Relaxed point defects in SnHf2GeO8 (I-42m)

Each is one defect in a periodic cell, named by the atoms that it adds and removes. Nearby atoms may have rearranged, and its site needn't be the most stable one. Unless it was free, the lattice is the bulk crystal's, which may come from another functional.

One O vacancy (Ge8Hf16O63Sn8, charge +2), loosely relaxed in r2SCAN:
95
Lattice="-9.9677 0 0 0 -9.9677 0 -4.9838 -4.9838 10.4255" pbc="T T T"
Sn -9.968 -9.965 0.034
Ge -7.481 -7.478 0.072
O -1.411 -8.525 0.939
O -3.635 -6.422 0.92
O -6.424 -3.631 0.919
O -1.418 -3.543 0.928
O -8.529 -1.409 0.94
O -3.547 -1.417 0.928
O -6.413 -8.597 0.993
O -8.602 -6.411 0.994
O -1.064 -5.949 1.585
O -4.022 -4.021 1.614
O -5.952 -1.062 1.586
O -4.023 -9.009 1.668
O -6.028 -6.026 1.683
O -9.01 -4.021 1.669
O -0.974 -0.971 1.687
O -9.01 -9.008 1.871
Hf -7.413 -10.053 2.534
Hf -10.056 -7.412 2.534
Hf -2.505 -9.976 2.605
Hf -5.04 -7.527 2.621
Hf -7.529 -5.038 2.621
Hf -2.54 -4.988 2.577
Hf -9.979 -2.503 2.604
Hf -4.989 -2.538 2.575
O -3.501 -11.499 3.518
O -3.498 -6.52 3.508
O -11.503 -3.497 3.518
O -6.523 -3.494 3.507
O -8.489 -11.427 3.559
O -11.431 -8.485 3.558
O -6.644 -8.509 3.618
O -8.512 -6.641 3.617
O -6.032 -11.062 4.23
O -11.066 -6.027 4.229
O -3.937 -3.932 4.236
O -11.123 -11.117 4.282
O -3.928 -8.889 4.252
O -6.068 -6.063 4.265
O -8.893 -3.924 4.252
Ge -4.972 -9.99 5.221
Sn -2.486 -7.449 5.172
Ge -9.992 -4.97 5.222
Ge -4.993 -4.991 5.227
Sn -2.569 -2.566 5.159
Sn -7.451 -2.486 5.173
Sn -7.372 -7.369 5.283
Ge -10.322 -10.319 5.627
O -8.75 -10.938 6.097
O -10.936 -8.746 6.095
O -3.818 -11.016 6.163
O -5.984 -8.852 6.176
O -8.855 -5.984 6.175
O -3.876 -6.039 6.151
O -6.04 -3.874 6.151
O -11.018 -3.815 6.163
O -6.426 -11.429 6.832
O -8.419 -8.419 6.756
O -11.43 -6.424 6.832
O -11.3 -11.297 6.866
O -3.406 -8.419 6.885
O -6.432 -6.431 6.891
O -8.421 -3.407 6.885
O -3.431 -3.429 6.914
Hf -5 -12.456 7.836
Hf -7.461 -9.95 7.78
Hf -9.95 -7.46 7.777
Hf -4.951 -7.466 7.828
Hf -12.458 -4.999 7.837
Hf -7.467 -4.951 7.828
Hf -9.933 -12.532 7.899
Hf -12.535 -9.932 7.902
O -8.994 -10.936 8.711
O -10.94 -8.989 8.71
O -5.962 -8.963 8.744
O -8.968 -5.958 8.743
O -10.955 -13.991 8.798
O -5.962 -13.95 8.766
O -13.997 -10.951 8.798
O -13.954 -5.959 8.766
O -6.433 -11.361 9.435
O -8.545 -8.54 9.407
O -11.367 -6.426 9.434
O -8.561 -13.526 9.464
O -11.415 -11.408 9.489
O -13.529 -8.557 9.465
O -6.38 -6.373 9.471
O -13.554 -13.548 9.566
Ge -7.484 -12.434 10.411
Sn -9.991 -9.987 10.39
Sn -5.025 -9.933 10.415
Ge -12.437 -7.48 10.411
Ge -7.472 -7.47 10.377
Sn -9.938 -5.022 10.415

One Hf vacancy (Ge8Hf15O64Sn8, charge -4), loosely relaxed in r2SCAN:
95
Lattice="-9.9677 0 0 0 -9.9677 0 -4.9838 -4.9838 10.4255" pbc="T T T"
Sn -9.96 -9.938 0.004
Sn -4.929 -9.925 0.033
Sn -5.039 -5.022 0.034
Sn -0.007 -5.01 0.004
Ge -7.564 -7.534 0.092
Ge -2.403 -7.413 0.092
O -1.545 -8.754 0.89
O -6.236 -8.453 0.899
O -3.732 -6.495 0.898
O -8.422 -6.195 0.892
O -1.353 -3.485 0.925
O -8.614 -1.495 0.925
O -6.373 -3.519 0.963
O -3.594 -1.461 0.963
O -8.725 -8.901 1.309
O -1.242 -6.048 1.307
O -3.986 -9.033 1.74
O -5.98 -5.916 1.74
O -9.053 -4.047 1.731
O -3.978 -4.04 1.68
O -5.987 -0.94 1.678
O -0.913 -0.933 1.73
Hf -7.547 -9.878 2.572
Hf -2.4 -9.893 2.639
Hf -4.983 -7.474 2.586
Hf -7.564 -5.054 2.638
Hf -2.418 -5.07 2.569
Hf -9.967 -2.49 2.623
Hf -4.984 -2.49 2.604
O -8.409 -11.462 3.466
O -3.434 -11.452 3.527
O -6.541 -8.386 3.475
O -3.427 -6.558 3.476
O -11.527 -3.485 3.467
O -6.534 -3.494 3.528
O -11.393 -8.714 3.897
O -8.542 -6.23 3.898
O -6.014 -11.066 4.243
O -3.955 -3.878 4.245
O -10.947 -11.204 4.309
O -8.688 -9.02 4.316
O -3.99 -8.824 4.282
O -5.979 -6.119 4.282
O -11.248 -5.926 4.315
O -8.991 -3.739 4.31
Ge -10.028 -9.876 5.116
Ge -9.907 -5.07 5.116
Sn -7.516 -12.4 5.173
Ge -4.986 -9.973 5.214
Sn -12.428 -7.481 5.201
Sn -7.506 -7.467 5.202
Ge -4.981 -4.974 5.215
Sn -12.419 -2.543 5.174
O -8.92 -11.009 6.139
O -3.883 -11.046 6.138
O -6.068 -8.871 6.142
O -3.897 -6.076 6.141
O -11.015 -3.939 6.139
O -6.084 -3.901 6.139
O -10.968 -8.943 6.331
O -8.964 -6.004 6.328
O -6.465 -11.436 6.789
O -3.501 -3.512 6.789
O -11.525 -11.531 6.917
O -3.467 -8.476 6.896
O -8.426 -8.398 6.93
O -11.507 -6.549 6.929
O -6.499 -6.471 6.896
O -8.409 -3.417 6.915
Hf -9.967 -12.457 7.815
Hf -4.983 -12.457 7.764
Hf -12.431 -9.992 7.849
Hf -7.503 -9.992 7.782
Hf -4.984 -7.474 7.818
Hf -12.429 -4.955 7.784
Hf -7.502 -4.955 7.849
Hf -9.967 -7.474 7.868
O -10.893 -14.014 8.717
O -5.908 -13.997 8.703
O -14.026 -10.917 8.704
O -9.042 -10.899 8.716
O -5.987 -8.991 8.735
O -13.949 -5.956 8.734
O -10.988 -8.956 8.844
O -8.947 -5.99 8.843
O -13.482 -13.46 9.305
O -6.453 -11.455 9.303
O -8.518 -13.504 9.493
O -11.417 -11.409 9.494
O -13.554 -8.557 9.489
O -8.558 -8.573 9.494
O -11.381 -6.372 9.493
O -6.384 -6.389 9.49
Ge -12.452 -7.476 10.417
Ge -7.483 -7.472 10.418

One Hf vacancy (Ge8Hf15O64Sn8, charge -3, atomic moments summing to 0.9 μB), loosely relaxed in r2SCAN:
95
Lattice="-9.9677 0 0 0 -9.9677 0 -4.9838 -4.9838 10.4255" pbc="T T T"
Sn -4.931 -9.932 0.031
Sn -5.038 -5.015 0.031
Ge -7.558 -7.531 0.088
Ge -2.406 -7.41 0.089
O -1.529 -8.73 0.912
O -6.253 -8.469 0.907
O -3.717 -6.479 0.905
O -8.436 -6.215 0.911
O -1.37 -3.503 0.927
O -8.599 -1.478 0.926
O -6.38 -3.527 0.962
O -3.585 -1.453 0.963
O -8.74 -8.905 1.321
O -1.229 -6.044 1.316
O -3.985 -9.026 1.733
O -5.981 -5.922 1.733
O -9.05 -4.04 1.721
O -3.984 -4.037 1.679
O -5.981 -0.944 1.679
O -0.917 -0.942 1.719
Hf -7.531 -9.887 2.576
Hf -2.414 -9.911 2.63
Hf -4.983 -7.473 2.585
Hf -2.432 -5.061 2.572
Hf -7.554 -5.041 2.632
Hf -9.966 -2.49 2.624
Hf -4.984 -2.492 2.604
O -8.415 -11.458 3.472
O -3.439 -11.458 3.529
O -6.533 -8.389 3.486
O -3.433 -6.556 3.486
O -11.521 -3.488 3.474
O -6.532 -3.489 3.529
O -11.398 -8.702 3.886
O -8.538 -6.239 3.89
O -6.022 -11.059 4.245
O -3.949 -3.885 4.245
O -10.962 -11.189 4.301
O -8.71 -9.003 4.296
O -3.973 -8.841 4.28
O -5.996 -6.103 4.279
O -11.225 -5.943 4.294
O -8.978 -3.751 4.304
Ge -10.026 -9.883 5.119
Ge -9.906 -5.066 5.118
Sn -7.509 -12.402 5.176
Ge -4.985 -9.976 5.218
Sn -12.444 -7.477 5.212
Sn -7.495 -7.465 5.21
Ge -4.983 -4.971 5.218
Sn -12.426 -2.545 5.177
O -3.886 -11.052 6.142
O -8.911 -10.998 6.129
O -6.066 -8.87 6.142
O -3.903 -6.078 6.142
O -11.024 -3.953 6.131
O -6.082 -3.895 6.143
O -10.982 -8.945 6.314
O -8.953 -6.003 6.318
O -6.468 -11.435 6.797
O -3.5 -3.514 6.798
O -11.52 -11.535 6.912
O -3.469 -8.479 6.895
O -8.432 -8.401 6.918
O -11.503 -6.546 6.918
O -6.497 -6.468 6.894
O -8.415 -3.414 6.914
Hf -9.966 -12.457 7.817
Hf -4.983 -12.458 7.768
Hf -12.435 -9.997 7.845
Hf -7.505 -9.988 7.785
Hf -4.983 -7.474 7.816
Hf -12.427 -4.959 7.788
Hf -7.498 -4.952 7.847
Hf -9.967 -7.473 7.865
O -10.889 -14.009 8.721
O -5.911 -13.994 8.715
O -14.022 -10.922 8.714
O -9.044 -10.904 8.719
O -5.988 -8.988 8.737
O -13.947 -5.959 8.735
O -10.989 -8.958 8.833
O -8.945 -5.988 8.836
O -13.48 -13.471 9.318
O -6.455 -11.442 9.314
O -8.506 -13.512 9.504
O -11.426 -11.4 9.502
O -13.555 -8.554 9.489
O -8.563 -8.57 9.49
O -11.375 -6.375 9.489
O -6.381 -6.392 9.49
Sn -14.944 -14.933 10.419
Sn -4.987 -9.983 10.42
Ge -12.449 -7.475 10.414
Ge -7.485 -7.473 10.415

One Ge vacancy (Ge7Hf16O64Sn8, charge -4), relaxed in r2SCAN:
95
Lattice="-9.9677 0 0 0 -9.9677 0 -4.9838 -4.9838 10.4255" pbc="T T T"
Ge -2.458 -7.511 0.027
Sn -4.986 -4.985 0.02
Sn -0.001 -4.984 -0.001
Ge -7.512 -2.458 0.028
O -6.358 -8.505 0.92
O -8.504 -6.359 0.921
O -1.465 -3.611 0.921
O -3.611 -1.466 0.921
O -1.385 -8.582 0.966
O -3.539 -6.43 0.968
O -6.429 -3.54 0.967
O -8.584 -1.386 0.966
O -8.969 -8.97 1.582
O -0.998 -0.998 1.583
O -3.969 -9.023 1.684
O -0.946 -6 1.684
O -5.945 -5.946 1.673
O -9.021 -3.968 1.684
O -4.023 -4.024 1.673
O -6.001 -0.948 1.684
Hf -4.931 -7.492 2.583
Hf -2.477 -5.038 2.583
Hf -7.491 -4.932 2.583
Hf -5.037 -2.478 2.583
Hf -2.418 -10.028 2.692
Hf -7.55 -9.909 2.692
Hf -9.908 -7.551 2.691
Hf -10.028 -2.419 2.692
O -8.455 -11.482 3.543
O -3.621 -11.451 3.521
O -11.484 -8.452 3.542
O -6.352 -8.481 3.519
O -8.485 -6.349 3.52
O -11.455 -3.617 3.52
O -3.467 -6.502 3.562
O -6.504 -3.464 3.562
O -11.206 -11.203 4.075
O -8.734 -8.731 4.075
O -6.106 -11.034 4.294
O -3.868 -8.898 4.294
O -11.039 -6.101 4.294
O -6.065 -6.061 4.263
O -8.902 -3.865 4.294
O -3.907 -3.904 4.263
Sn -12.427 -12.426 5.171
Ge -4.985 -9.968 5.212
Sn -7.51 -7.509 5.169
Ge -9.969 -4.984 5.213
Ge -4.985 -4.984 5.212
Sn -7.512 -12.425 5.254
Sn -12.427 -7.51 5.254
O -3.866 -11.038 6.129
O -6.102 -8.898 6.129
O -8.899 -6.103 6.129
O -11.038 -3.866 6.129
O -3.905 -6.064 6.16
O -6.065 -3.904 6.16
O -8.733 -11.204 6.35
O -11.204 -8.733 6.348
O -11.483 -11.484 6.882
O -6.349 -11.451 6.903
O -8.452 -8.453 6.88
O -3.618 -8.485 6.903
O -6.501 -6.501 6.86
O -11.451 -6.35 6.903
O -8.485 -3.62 6.903
O -3.468 -3.468 6.861
Hf -9.909 -12.386 7.733
Hf -7.551 -10.028 7.733
Hf -12.386 -9.909 7.733
Hf -10.027 -7.552 7.732
Hf -4.932 -12.445 7.84
Hf -5.037 -7.491 7.841
Hf -7.491 -5.038 7.841
Hf -12.445 -4.932 7.841
O -10.914 -13.937 8.739
O -13.937 -10.914 8.739
O -6 -9.022 8.739
O -9.023 -6 8.739
O -5.945 -13.991 8.75
O -8.972 -10.965 8.841
O -10.965 -8.972 8.84
O -13.992 -5.945 8.75
O -8.504 -13.577 9.503
O -13.507 -13.506 9.456
O -11.355 -11.354 9.458
O -6.361 -11.432 9.502
O -8.583 -8.583 9.458
O -13.578 -8.503 9.503
O -11.435 -6.359 9.503
O -6.431 -6.43 9.457
Ge -12.426 -12.426 10.398
Ge -7.512 -7.512 10.398
Sn -9.969 -4.985 10.424
Sn -4.985 -4.984 10.405

One Ge vacancy (Ge7Hf16O64Sn8, charge -3, atomic moments summing to 0.9 μB), loosely relaxed in r2SCAN:
95
Lattice="-9.9677 0 0 0 -9.9677 0 -4.9838 -4.9838 10.4255" pbc="T T T"
Ge -2.464 -7.505 0.022
Sn -4.987 -4.985 0.016
Sn -0.001 -4.985 0.001
Ge -7.506 -2.464 0.022
Sn -4.987 -0.001 0.001
O -6.362 -8.509 0.927
O -8.51 -6.363 0.928
O -1.459 -3.606 0.927
O -3.606 -1.459 0.928
O -1.391 -8.579 0.963
O -3.545 -6.424 0.961
O -6.424 -3.545 0.96
O -8.579 -1.392 0.964
O -8.972 -8.972 1.596
O -0.997 -0.996 1.596
O -3.972 -9.02 1.681
O -0.951 -5.995 1.681
O -5.949 -5.948 1.673
O -9.019 -3.97 1.682
O -4.02 -4.02 1.672
O -5.997 -0.951 1.682
Hf -4.941 -7.489 2.582
Hf -2.48 -5.029 2.583
Hf -7.489 -4.94 2.582
Hf -5.03 -2.48 2.582
Hf -2.429 -10.014 2.682
Hf -7.54 -9.922 2.68
Hf -9.923 -7.54 2.679
Hf -10.015 -2.428 2.683
O -8.459 -11.478 3.54
O -3.599 -11.455 3.525
O -11.482 -8.455 3.536
O -6.375 -8.476 3.524
O -8.481 -6.37 3.524
O -11.461 -3.594 3.523
O -3.47 -6.5 3.556
O -6.505 -3.464 3.558
O -11.201 -11.196 4.104
O -8.739 -8.735 4.104
O -6.096 -11.038 4.288
O -3.881 -8.893 4.286
O -11.044 -6.089 4.287
O -6.068 -6.061 4.264
O -8.898 -3.875 4.287
O -3.907 -3.901 4.264
Sn -12.432 -12.431 5.184
Sn -7.506 -12.432 5.238
Ge -4.985 -9.969 5.212
Sn -12.437 -7.499 5.229
Sn -7.504 -7.503 5.185
Ge -9.968 -4.984 5.212
Ge -4.985 -4.984 5.211
O -3.876 -11.041 6.139
O -6.088 -8.893 6.139
O -8.896 -6.092 6.139
O -11.044 -3.88 6.139
O -3.903 -6.065 6.157
O -6.065 -3.902 6.158
O -8.736 -11.2 6.322
O -11.195 -8.741 6.313
O -11.476 -11.479 6.884
O -6.371 -11.457 6.899
O -8.457 -8.46 6.884
O -3.585 -8.479 6.899
O -6.501 -6.502 6.865
O -11.458 -6.383 6.9
O -8.48 -3.597 6.899
O -3.467 -3.467 6.864
Hf -9.921 -12.399 7.746
Hf -7.538 -10.015 7.746
Hf -4.94 -12.449 7.842
Hf -12.401 -9.93 7.753
Hf -10.005 -7.536 7.751
Hf -5.027 -7.489 7.839
Hf -7.487 -5.029 7.839
Hf -12.447 -4.943 7.841
O -5.948 -13.989 8.749
O -10.917 -13.941 8.741
O -13.943 -10.92 8.744
O -5.995 -9.019 8.742
O -9.016 -5.994 8.745
O -13.989 -5.948 8.748
O -8.974 -10.962 8.827
O -10.962 -8.974 8.821
O -8.511 -13.573 9.497
O -13.511 -13.513 9.46
O -11.361 -11.361 9.459
O -6.366 -11.425 9.496
O -8.577 -8.578 9.46
O -13.575 -8.51 9.497
O -11.427 -6.364 9.497
O -6.425 -6.426 9.462
Ge -12.433 -12.433 10.405
Ge -7.505 -7.505 10.404
Sn -4.983 -4.984 10.408

One Sn vacancy (Ge8Hf16O64Sn7, charge -4), loosely relaxed in r2SCAN:
95
Lattice="-9.9677 0 0 0 -9.9677 0 -4.9838 -4.9838 10.4255" pbc="T T T"
Ge -2.453 -7.516 0.022
Ge -7.515 -2.454 0.026
O -6.347 -8.524 0.893
O -3.574 -6.395 0.934
O -8.522 -6.344 0.893
O -6.393 -3.575 0.935
O -1.446 -3.623 0.893
O -3.624 -1.446 0.892
O -1.517 -8.451 1.174
O -8.452 -1.515 1.173
O -4.03 -9.027 1.696
O -8.824 -8.824 1.694
O -5.959 -5.96 1.67
O -0.942 -5.938 1.696
O -9.025 -4.03 1.696
O -4.009 -4.011 1.67
O -1.143 -1.144 1.694
O -5.938 -0.944 1.696
Hf -7.536 -9.99 2.566
Hf -2.43 -9.946 2.565
Hf -9.991 -7.537 2.566
Hf -4.981 -7.488 2.579
Hf -7.487 -4.982 2.58
Hf -2.48 -4.987 2.579
Hf -4.985 -2.481 2.58
Hf -9.945 -2.431 2.565
O -3.482 -11.468 3.52
O -6.485 -8.467 3.521
O -8.467 -6.485 3.52
O -3.444 -6.525 3.506
O -11.468 -3.483 3.52
O -6.523 -3.443 3.508
O -8.519 -11.416 3.667
O -11.416 -8.521 3.669
O -6.047 -6.045 4.21
O -3.922 -3.92 4.21
O -11.053 -11.054 4.3
O -6.045 -11.08 4.284
O -8.881 -8.881 4.3
O -3.923 -8.855 4.284
O -11.079 -6.046 4.284
O -8.856 -3.922 4.283
Sn -7.48 -12.456 5.245
Ge -9.967 -9.968 5.222
Ge -4.983 -9.968 5.209
Sn -12.454 -7.48 5.245
Sn -7.473 -7.472 5.175
Ge -9.967 -4.984 5.209
Ge -4.983 -4.984 5.198
Sn -2.493 -2.494 5.175
O -3.87 -11.029 6.134
O -6.094 -8.905 6.135
O -8.904 -6.095 6.134
O -3.894 -6.071 6.116
O -11.028 -3.872 6.135
O -6.069 -3.897 6.12
O -8.902 -11.03 6.208
O -11.029 -8.905 6.209
O -6.428 -6.43 6.749
O -3.536 -3.537 6.749
O -11.506 -11.508 6.912
O -6.48 -11.469 6.898
O -3.483 -8.466 6.898
O -8.426 -8.428 6.911
O -11.468 -6.483 6.899
O -8.465 -3.486 6.898
Hf -9.969 -12.472 7.839
Hf -12.469 -9.971 7.838
Hf -7.464 -9.966 7.839
Hf -9.963 -7.467 7.837
Hf -4.959 -12.52 7.855
Hf -5.006 -7.417 7.856
Hf -12.518 -4.96 7.855
Hf -7.416 -5.009 7.856
O -10.921 -14.009 8.723
O -6.129 -13.806 8.726
O -14.01 -10.919 8.722
O -8.994 -10.942 8.747
O -10.943 -8.992 8.749
O -5.926 -9.014 8.723
O -13.814 -6.121 8.721
O -9.017 -5.926 8.722
O -13.438 -13.435 9.246
O -6.503 -6.499 9.245
O -8.609 -13.504 9.526
O -11.381 -11.378 9.486
O -6.432 -11.328 9.526
O -13.507 -8.602 9.526
O -8.559 -8.556 9.485
O -11.334 -6.429 9.526
Ge -12.501 -12.501 10.398
Sn -9.968 -9.97 10.421
Sn -4.985 -9.967 10.422
Ge -7.437 -7.437 10.397
Sn -9.969 -4.984 10.421

One Sn vacancy (Ge8Hf16O64Sn7, charge -3, atomic moments summing to 0.9 μB), loosely relaxed in r2SCAN:
95
Lattice="-9.9677 0 0 0 -9.9677 0 -4.9838 -4.9838 10.4255" pbc="T T T"
Ge -2.461 -7.507 0.008
Ge -7.501 -2.468 0.007
O -6.345 -8.527 0.902
O -3.573 -6.395 0.935
O -8.527 -6.345 0.902
O -6.393 -3.575 0.936
O -1.442 -3.624 0.901
O -3.623 -1.442 0.901
O -1.519 -8.448 1.16
O -8.445 -1.522 1.154
O -4.024 -9.025 1.693
O -8.828 -8.831 1.673
O -5.959 -5.96 1.675
O -0.943 -5.943 1.693
O -9.021 -4.023 1.691
O -4.009 -4.01 1.676
O -1.137 -1.14 1.673
O -5.945 -0.947 1.691
Hf -7.525 -9.978 2.568
Hf -2.437 -9.957 2.567
Hf -9.98 -7.529 2.568
Hf -4.978 -7.487 2.584
Hf -7.486 -4.98 2.585
Hf -2.481 -4.989 2.585
Hf -4.987 -2.482 2.586
Hf -9.958 -2.442 2.569
O -3.481 -11.469 3.524
O -6.487 -8.464 3.523
O -8.466 -6.487 3.523
O -3.446 -6.522 3.516
O -11.471 -3.482 3.524
O -6.523 -3.444 3.515
O -8.513 -11.422 3.636
O -11.42 -8.516 3.644
O -6.049 -6.046 4.224
O -3.921 -3.917 4.226
O -11.05 -11.052 4.283
O -6.053 -11.069 4.281
O -8.883 -8.884 4.282
O -3.917 -8.862 4.282
O -11.072 -6.052 4.281
O -8.866 -3.915 4.281
Sn -7.482 -12.454 5.238
Ge -9.968 -9.967 5.213
Ge -4.984 -9.966 5.21
Sn -12.453 -7.481 5.239
Sn -7.472 -7.47 5.181
Ge -9.968 -4.985 5.21
Ge -4.984 -4.983 5.206
Sn -2.495 -2.494 5.181
O -3.878 -11.034 6.138
O -6.085 -8.897 6.139
O -8.899 -6.088 6.138
O -3.896 -6.067 6.131
O -11.036 -3.882 6.139
O -6.067 -3.896 6.133
O -8.902 -11.032 6.191
O -11.03 -8.904 6.195
O -6.433 -6.434 6.774
O -3.53 -3.53 6.78
O -11.503 -11.504 6.902
O -6.487 -11.467 6.893
O -3.478 -8.466 6.896
O -8.429 -8.431 6.901
O -11.467 -6.49 6.895
O -8.466 -3.481 6.894
Hf -9.971 -12.47 7.834
Hf -4.979 -12.51 7.85
Hf -12.469 -9.974 7.835
Hf -7.466 -9.963 7.835
Hf -9.96 -7.467 7.835
Hf -12.505 -4.977 7.847
Hf -4.995 -7.428 7.85
Hf -7.424 -4.993 7.852
O -10.928 -14.007 8.727
O -6.128 -13.808 8.745
O -14.008 -10.929 8.727
O -8.996 -10.94 8.742
O -10.943 -8.992 8.746
O -5.927 -9.009 8.727
O -13.814 -6.121 8.735
O -9.008 -5.927 8.727
O -13.443 -13.443 9.266
O -6.496 -6.497 9.262
O -8.612 -13.505 9.52
O -11.383 -11.38 9.486
O -6.431 -11.324 9.52
O -13.51 -8.605 9.519
O -8.557 -8.554 9.486
O -11.331 -6.426 9.519
Ge -12.492 -12.493 10.415
Sn -9.967 -9.97 10.423
Sn -4.985 -9.968 10.423
Ge -7.443 -7.443 10.413
Sn -9.968 -4.983 10.422

One interstitial O atom (Ge8Hf16O65Sn8, charge -2), loosely relaxed in r2SCAN:
97
Lattice="-9.9677 0 0 0 -9.9677 0 -4.9838 -4.9838 10.4255" pbc="T T T"
Sn -9.958 -9.977 0.04
Ge -2.503 -7.466 -0.001
Sn -9.955 -4.995 0
Ge -7.44 -2.528 0.005
Ge -7.48 -7.506 0.129
Ge -2.462 -2.486 0.129
O -6.592 -8.955 0.798
O -8.923 -6.611 0.804
O -1.015 -3.377 0.8
O -3.353 -1.04 0.802
O -3.601 -6.367 0.933
O -6.338 -3.63 0.933
O -1.44 -8.527 0.965
O -8.502 -1.465 0.967
O -6.52 -6.55 1.501
O -3.42 -3.444 1.501
O -9.002 -9.023 1.721
O -4.084 -8.849 1.708
O -1.117 -5.883 1.707
O -8.824 -4.103 1.709
O -5.863 -1.144 1.708
O -0.943 -0.965 1.721
O -4.971 -4.996 2.286
Hf -7.397 -10.014 2.559
Hf -2.547 -9.944 2.563
Hf -9.991 -7.42 2.563
Hf -7.29 -5.017 2.646
Hf -4.952 -2.678 2.649
Hf -9.921 -2.57 2.561
Hf -4.99 -7.316 2.654
Hf -2.65 -4.974 2.653
O -8.466 -11.468 3.535
O -3.497 -11.485 3.508
O -11.462 -8.473 3.53
O -6.461 -8.466 3.508
O -8.448 -6.471 3.508
O -11.471 -3.505 3.508
O -3.443 -6.521 3.687
O -6.511 -3.459 3.676
O -11.061 -11.057 4.275
O -6.098 -11.025 4.28
O -8.877 -8.873 4.274
O -3.868 -8.918 4.278
O -11.014 -6.101 4.278
O -6.067 -6.081 4.315
O -8.914 -3.868 4.281
O -3.889 -3.898 4.316
Sn -12.432 -12.437 5.185
Sn -7.509 -12.428 5.229
Ge -9.963 -9.971 5.173
Ge -4.982 -9.972 5.191
Sn -12.414 -7.519 5.231
Sn -7.497 -7.503 5.186
Ge -9.964 -4.986 5.193
Ge -4.98 -4.988 5.269
O -3.901 -11.056 6.136
O -6.06 -8.883 6.134
O -8.876 -6.065 6.136
O -11.054 -3.908 6.135
O -8.899 -11.036 6.159
O -11.028 -8.906 6.161
O -3.911 -6.055 6.218
O -6.051 -3.918 6.212
O -11.48 -11.489 6.886
O -6.493 -11.487 6.894
O -8.446 -8.456 6.886
O -3.464 -8.456 6.895
O -11.478 -6.502 6.894
O -6.489 -6.499 6.873
O -8.449 -3.474 6.894
O -3.469 -3.477 6.873
Hf -9.974 -12.471 7.822
Hf -4.965 -12.479 7.836
Hf -12.46 -9.979 7.82
Hf -7.464 -9.962 7.822
Hf -9.957 -7.475 7.821
Hf -4.995 -7.463 7.836
Hf -12.471 -4.971 7.834
Hf -7.457 -5.002 7.834
O -10.916 -14.008 8.699
O -13.983 -10.937 8.703
O -8.99 -10.946 8.745
O -10.918 -9.017 8.742
O -5.927 -9.019 8.699
O -8.998 -5.953 8.703
O -5.979 -13.957 8.797
O -13.936 -5.998 8.803
O -13.526 -13.545 9.447
O -6.388 -6.411 9.446
O -8.583 -13.505 9.481
O -11.398 -11.43 9.481
O -6.43 -11.353 9.481
O -13.475 -8.608 9.483
O -8.506 -8.537 9.482
O -11.327 -6.461 9.483
Sn -9.953 -9.983 10.41
Sn -9.956 -4.997 10.424

One interstitial O atom (Ge8Hf16O65Sn8, charge -1, atomic moments summing to 0.9 μB), loosely relaxed in r2SCAN:
97
Lattice="-9.9677 0 0 0 -9.9677 0 -4.9838 -4.9838 10.4255" pbc="T T T"
Sn -9.959 -9.976 0.023
Ge -7.475 -7.495 0.094
Ge -2.473 -2.491 0.094
O -6.54 -8.845 0.851
O -8.821 -6.555 0.854
O -3.583 -6.383 0.925
O -6.364 -3.605 0.923
O -1.124 -3.428 0.852
O -3.41 -1.143 0.853
O -1.428 -8.539 0.955
O -8.519 -1.448 0.957
O -6.436 -6.459 1.589
O -3.508 -3.528 1.591
O -9.002 -9.02 1.705
O -4.052 -8.9 1.695
O -1.067 -5.915 1.695
O -8.88 -4.07 1.696
O -5.895 -1.088 1.695
O -0.946 -0.965 1.705
O -4.972 -4.99 2.154
Hf -7.428 -9.995 2.571
Hf -2.519 -9.959 2.573
Hf -9.976 -7.447 2.573
Hf -9.94 -2.539 2.573
Hf -4.966 -7.407 2.668
Hf -7.386 -4.988 2.663
Hf -2.56 -5 2.667
Hf -4.981 -2.582 2.666
O -8.464 -11.471 3.537
O -3.487 -11.474 3.534
O -11.46 -8.476 3.535
O -6.468 -8.477 3.534
O -8.46 -6.481 3.534
O -11.459 -3.499 3.534
O -3.435 -6.532 3.649
O -6.52 -3.45 3.645
O -11.052 -11.061 4.27
O -6.073 -11.044 4.273
O -8.874 -8.882 4.27
O -3.886 -8.904 4.273
O -11.03 -6.083 4.272
O -6.048 -6.062 4.279
O -8.893 -3.894 4.273
O -3.906 -3.918 4.28
Sn -12.434 -12.448 5.195
Sn -7.501 -12.436 5.232
Ge -9.96 -9.974 5.18
Ge -4.978 -9.975 5.199
Sn -12.419 -7.515 5.231
Sn -7.487 -7.501 5.195
Ge -9.96 -4.99 5.2
Ge -4.976 -4.992 5.264
O -3.892 -11.052 6.144
O -6.061 -8.897 6.145
O -8.882 -6.074 6.144
O -11.039 -3.906 6.145
O -8.891 -11.043 6.155
O -11.029 -8.906 6.156
O -3.902 -6.065 6.203
O -6.051 -3.917 6.201
O -11.477 -11.491 6.893
O -6.485 -11.49 6.886
O -8.443 -8.458 6.894
O -3.467 -8.46 6.886
O -11.475 -6.5 6.886
O -6.483 -6.499 6.861
O -8.445 -3.483 6.887
O -3.469 -3.484 6.862
Hf -9.964 -12.478 7.811
Hf -4.964 -12.478 7.832
Hf -12.463 -9.978 7.811
Hf -7.457 -9.972 7.811
Hf -9.957 -7.473 7.811
Hf -4.988 -7.472 7.832
Hf -12.463 -4.978 7.832
Hf -7.458 -5.004 7.831
O -10.924 -13.991 8.718
O -8.983 -10.952 8.735
O -13.973 -10.941 8.719
O -10.933 -9.003 8.733
O -5.945 -9.01 8.719
O -8.993 -5.962 8.719
O -5.971 -13.965 8.784
O -13.949 -5.986 8.786
O -13.522 -13.537 9.451
O -8.567 -13.525 9.475
O -11.387 -11.406 9.504
O -6.41 -11.368 9.475
O -13.507 -8.584 9.474
O -8.53 -8.548 9.505
O -11.351 -6.429 9.474
O -6.398 -6.414 9.45
Ge -7.477 -12.459 10.416
Sn -14.942 -9.977 10.42
Sn -9.958 -9.979 10.37
Ge -12.441 -7.496 10.417
Sn -9.959 -4.993 10.42
